Relaxed crystal structures

PtTe2 (P63/mmc), relaxed in r2SCAN+rVV10:
{"group": "P6_3/mmc", "cell": {"a": 3.96, "c": 13.99}, "sites": [["Pt", "2a", 0, 0, 0], ["Te", "4f", "1/3", "2/3", 0.1005]]}

RhTeCl (P63/mmc), relaxed in r2SCAN+rVV10:
{"group": "P6_3/mmc", "cell": {"a": 3.686, "c": 25.101}, "sites": [["Rh", "4e", 0, 0, 0.1228], ["Te", "4f", "1/3", "2/3", 0.0671], ["Cl", "4f", "1/3", "2/3", 0.6795]]}

RhTeCl (P2/m), no spin, relaxed in r2SCAN+rVV10:
{"group": "P2/m", "cell": {"a": 6.482, "b": 3.524, "c": 6.138, "beta": 86.64}, "sites": [["Rh", "1a", 0, 0, 0], ["Rh", "1e", 0.5, 0.5, 0], ["Te", "2m", 0.3105, 0, 0.2746], ["Cl", "2n", 0.8094, 0.5, 0.1866]]}

CoTeCl (P63/mmc), relaxed in r2SCAN+rVV10:
{"group": "P6_3/mmc", "cell": {"a": 3.512, "c": 25.443}, "sites": [["Co", "4e", 0, 0, 0.1289], ["Te", "4f", "1/3", "2/3", 0.073], ["Cl", "4f", "1/3", "2/3", 0.6798]]}

IrTeCl (P63/mmc), relaxed in r2SCAN+rVV10:
{"group": "P6_3/mmc", "cell": {"a": 3.742, "c": 24.84}, "sites": [["Ir", "4e", 0, 0, 0.1212], ["Te", "4f", "1/3", "2/3", 0.0667], ["Cl", "4f", "1/3", "2/3", 0.6785]]}

RhTeF (P63/mmc), relaxed in r2SCAN+rVV10:
{"group": "P6_3/mmc", "cell": {"a": 3.589, "c": 22.441}, "sites": [["Rh", "4e", 0, 0, 0.1412], ["Te", "4f", "1/3", "2/3", 0.0788], ["F", "4f", "1/3", "2/3", 0.6868]]}

PtTeS (P63/mmc), relaxed in r2SCAN+rVV10:
{"group": "P6_3/mmc", "cell": {"a": 3.765, "c": 24.833}, "sites": [["Pt", "4e", 0, 0, 0.1289], ["Te", "4f", "1/3", "2/3", 0.0711], ["S", "4f", "1/3", "2/3", 0.6775]]}
